Relaxed crystal structures

In3Sn (Pm-3m), relaxed in r2SCAN:
{"group": "Pm-3m", "cell": {"a": 4.735}, "sites": [["In", "3c", 0, 0.5, 0.5], ["Sn", "1a", 0, 0, 0]]}

Sn (Fm-3m), relaxed in r2SCAN:
{"group": "Fm-3m", "cell": {"a": 4.781}, "sites": [["Sn", "4a", 0, 0, 0]]}

In3Pb (Pm-3m), relaxed in r2SCAN:
{"group": "Pm-3m", "cell": {"a": 4.802}, "sites": [["In", "3c", 0, 0.5, 0.5], ["Pb", "1a", 0, 0, 0]]}

InPb3 (Pm-3m), relaxed in r2SCAN:
{"group": "Pm-3m", "cell": {"a": 4.936}, "sites": [["Pb", "3c", 0, 0.5, 0.5], ["In", "1a", 0, 0, 0]]}

LiPb3 (Pm-3m), relaxed in r2SCAN:
{"group": "Pm-3m", "cell": {"a": 4.815}, "sites": [["Pb", "3c", 0, 0.5, 0.5], ["Li", "1a", 0, 0, 0]]}

CdPb3 (Pm-3m), relaxed in PBEsol:
{"group": "Pm-3m", "cell": {"a": 4.831}, "sites": [["Pb", "3c", 0, 0.5, 0.5], ["Cd", "1a", 0, 0, 0]]}

KPb3 (Pm-3m), relaxed in r2SCAN:
{"group": "Pm-3m", "cell": {"a": 5.032}, "sites": [["Pb", "3c", 0, 0.5, 0.5], ["K", "1a", 0, 0, 0]]}
